Relaxed point defects in B4C (Cm)

Each is one defect in a periodic cell, named by the atoms that it adds and removes. Nearby atoms may have rearranged, and its site needn't be the most stable one. Unless it was free, the lattice is the bulk crystal's, which may come from another functional.

One interstitial Fe atom (B96C24Fe, charge +1, atomic moments summing to 2.7 μB), loosely relaxed in r2SCAN:
121
Lattice="-4.8624 0 8.8414 -8.7529 -5.5945 -0.0006 8.7529 -5.5945 0.0006" pbc="T T T"
B 0.865 -9.739 0.512
B 0.867 -7.043 0.511
B 5.244 -6.956 0.525
B -3.464 -6.943 0.508
B -3.507 -4.232 0.523
B 0.807 -4.193 0.494
B 5.291 -4.245 0.508
B 0.81 -1.399 0.494
B -1.978 -9.287 1.342
B -1.978 -7.498 1.34
B -6.358 -6.388 1.324
B 2.395 -4.802 1.322
B -6.379 -4.655 1.349
B -2.005 -3.7 1.346
B -2.005 -1.896 1.344
B -0.574 -10.259 1.428
B 3.807 -7.49 1.433
B -4.845 -7.435 1.434
B -0.573 -6.521 1.43
B 2.374 -6.535 1.351
B -0.601 -4.712 1.433
B -4.946 -3.696 1.434
B 3.909 -3.75 1.435
Fe 2.142 -2.798 1.377
B -0.602 -0.88 1.434
B 0.931 -9.746 2.275
B -7.866 -6.961 2.302
B -3.393 -6.955 2.283
B 0.933 -7.036 2.273
B 5.317 -6.969 2.276
B -3.435 -4.219 2.274
B 0.886 -4.225 2.303
B 5.36 -4.231 2.283
B -2.527 -8.39 2.797
B -6.948 -5.557 2.802
B 1.806 -5.63 2.802
B -2.562 -2.797 2.792
B -4.302 -8.39 2.924
B -8.753 -5.562 2.913
B 0 -5.626 2.913
B -4.355 -2.797 2.908
C 1.073 -8.391 3.105
C -3.296 -5.591 3.104
C 5.455 -5.597 3.105
C 1.063 -2.796 3.122
B -0.262 -8.391 3.598
B -4.64 -5.577 3.583
B 4.112 -5.61 3.586
B -0.294 -2.797 3.564
C -1.602 -8.391 4.092
C -5.986 -5.587 4.075
C 2.766 -5.598 4.076
C -1.619 -2.796 4.087
B -6.803 -8.392 4.436
C -5.066 -8.39 4.391
C -9.458 -5.584 4.4
B -2.431 -5.593 4.426
C -0.706 -5.602 4.399
B -6.807 -2.797 4.42
C -5.079 -2.795 4.394
B -2.431 -0.003 4.425
B -1.563 -9.75 4.949
B -1.559 -7.032 4.949
B 2.814 -6.956 4.945
B -5.935 -6.949 4.938
B -5.935 -4.229 4.944
B -1.562 -4.158 4.949
B 2.821 -4.238 4.939
B -1.558 -1.436 4.95
B -3.004 -10.28 5.848
B -4.424 -9.294 5.759
B -7.381 -7.48 5.85
B -4.424 -7.491 5.756
B -8.805 -6.492 5.766
B -0.052 -6.498 5.766
B -8.806 -4.692 5.764
B -0.052 -4.698 5.764
B -4.426 -3.698 5.762
B -4.427 -1.897 5.76
B 1.369 -7.483 5.85
B -3.003 -6.503 5.85
B -3.005 -4.684 5.853
B -7.383 -3.704 5.851
B 1.373 -3.707 5.853
B -3.004 -0.909 5.855
B -1.49 -9.763 6.694
B -5.862 -6.969 6.683
B -1.488 -7.019 6.693
B 2.885 -6.966 6.689
B -5.867 -4.221 6.688
B -1.488 -4.169 6.695
B 2.893 -4.218 6.683
B -1.486 -1.425 6.695
B -4.984 -8.39 7.199
B -9.369 -5.591 7.211
B -0.616 -5.595 7.211
B -5.002 -2.796 7.192
B -6.77 -8.391 7.315
B -11.168 -5.589 7.315
B -2.414 -5.6 7.316
B -6.791 -2.797 7.322
C -1.354 -8.391 7.519
C -5.738 -5.6 7.507
C 3.015 -5.587 7.507
C -1.337 -2.797 7.508
B -2.7 -8.391 7.976
B -7.083 -5.578 7.968
B 1.67 -5.61 7.969
B -2.659 -2.795 8.092
C -4.039 -8.391 8.489
C -8.412 -5.584 8.496
C 0.341 -5.602 8.497
C -4.067 -2.795 8.481
B -4.895 -11.16 8.835
B -9.187 -8.392 8.807
C -7.471 -8.39 8.81
B -0.488 -8.392 8.838
C -11.905 -5.563 8.798
B -4.894 -5.623 8.834
C -3.153 -5.624 8.797
C -7.51 -2.795 8.816

One interstitial Fe atom (B96C24Fe, charge +3, atomic moments summing to 1 μB), loosely relaxed in r2SCAN:
121
Lattice="-4.8624 0 8.8414 -8.7529 -5.5945 -0.0006 8.7529 -5.5945 0.0006" pbc="T T T"
B 0.871 -9.741 0.51
B 0.875 -7.041 0.507
B 5.247 -6.957 0.518
B -3.462 -6.932 0.508
B 5.293 -4.257 0.506
B -3.505 -4.232 0.52
B 0.797 -4.184 0.458
B 0.799 -1.407 0.465
B -1.982 -9.286 1.337
B -1.981 -7.502 1.335
B -6.381 -6.403 1.314
B 2.375 -4.788 1.312
B -6.37 -4.664 1.349
B -2.009 -3.697 1.336
Fe 2.099 -2.801 1.337
B -2.008 -1.899 1.333
B -0.569 -10.27 1.434
B -4.83 -7.498 1.436
B 3.819 -7.487 1.432
B -0.568 -6.511 1.431
B 2.383 -6.524 1.353
B -0.607 -4.698 1.424
B -4.936 -3.698 1.435
B 3.925 -3.686 1.439
B -0.607 -0.893 1.43
B 0.944 -9.749 2.276
B 0.944 -7.031 2.274
B 5.326 -6.969 2.273
B -3.395 -6.946 2.287
B -3.426 -4.217 2.275
B 0.867 -4.209 2.306
B 5.357 -4.243 2.286
B 0.871 -1.378 2.309
B -2.518 -8.392 2.8
B -6.938 -5.566 2.806
B 1.813 -5.619 2.806
B -2.546 -2.795 2.787
B -4.29 -8.392 2.946
B -8.754 -5.553 2.918
B -0.005 -5.633 2.913
B -4.345 -2.795 2.91
C 1.079 -8.39 3.098
C -3.289 -5.586 3.1
C 5.46 -5.603 3.104
C 1.164 -2.794 3.074
B -0.249 -2.799 3.45
B -0.254 -8.39 3.609
B -4.628 -5.571 3.594
B 4.12 -5.619 3.596
C -1.598 -8.39 4.091
C -5.979 -5.593 4.072
C 2.77 -5.593 4.073
C -1.551 -2.796 4.059
B -6.774 -8.39 4.438
C -5.048 -8.391 4.401
C -9.453 -5.586 4.397
B -2.42 -5.59 4.417
C -0.695 -5.599 4.399
B -6.798 -2.798 4.415
C -5.072 -2.798 4.388
B -2.422 -0.006 4.42
B -1.559 -9.751 4.949
B -1.554 -7.032 4.947
B 2.818 -6.955 4.937
B -5.921 -6.945 4.943
B -5.933 -4.234 4.938
B -1.534 -4.157 4.927
B 2.834 -4.241 4.94
B -1.534 -1.438 4.928
B -4.423 -3.701 5.747
B -4.423 -1.895 5.745
B -2.996 -10.284 5.849
B -4.411 -9.298 5.76
B -7.372 -7.479 5.845
B -4.411 -7.489 5.759
B 1.377 -7.483 5.848
B -8.788 -6.491 5.755
B -2.995 -6.497 5.848
B -0.044 -6.5 5.768
B -8.796 -4.694 5.763
B -2.992 -4.672 5.839
B -0.034 -4.702 5.756
B -7.375 -3.705 5.85
B 1.381 -3.709 5.845
B -2.993 -0.919 5.845
B -1.479 -9.763 6.691
B -5.851 -6.971 6.684
B -1.48 -7.018 6.69
B 2.892 -6.961 6.683
B -5.86 -4.226 6.682
B -1.473 -4.173 6.679
B 2.903 -4.22 6.681
B -1.472 -1.421 6.68
B -4.974 -8.394 7.201
B -9.361 -5.591 7.209
B -0.61 -5.595 7.21
B -5.002 -2.797 7.173
B -6.762 -8.392 7.31
B -11.156 -5.591 7.313
B -2.405 -5.596 7.308
B -6.786 -2.797 7.323
C -1.345 -8.391 7.512
C -5.737 -5.598 7.502
C 3.018 -5.592 7.505
C -1.294 -2.798 7.504
B -2.679 -2.787 7.808
B -2.692 -8.391 7.962
B -7.087 -5.574 7.961
B 1.667 -5.614 7.96
C -4.026 -8.393 8.495
C -8.413 -5.585 8.497
C 0.34 -5.602 8.496
C -3.999 -2.792 8.466
B -4.91 -11.154 8.833
B -9.165 -8.393 8.802
C -7.467 -8.391 8.803
B -0.487 -8.393 8.832
C -11.895 -5.573 8.795
B -4.904 -5.629 8.826
C -3.145 -5.615 8.79
C -7.508 -2.797 8.81
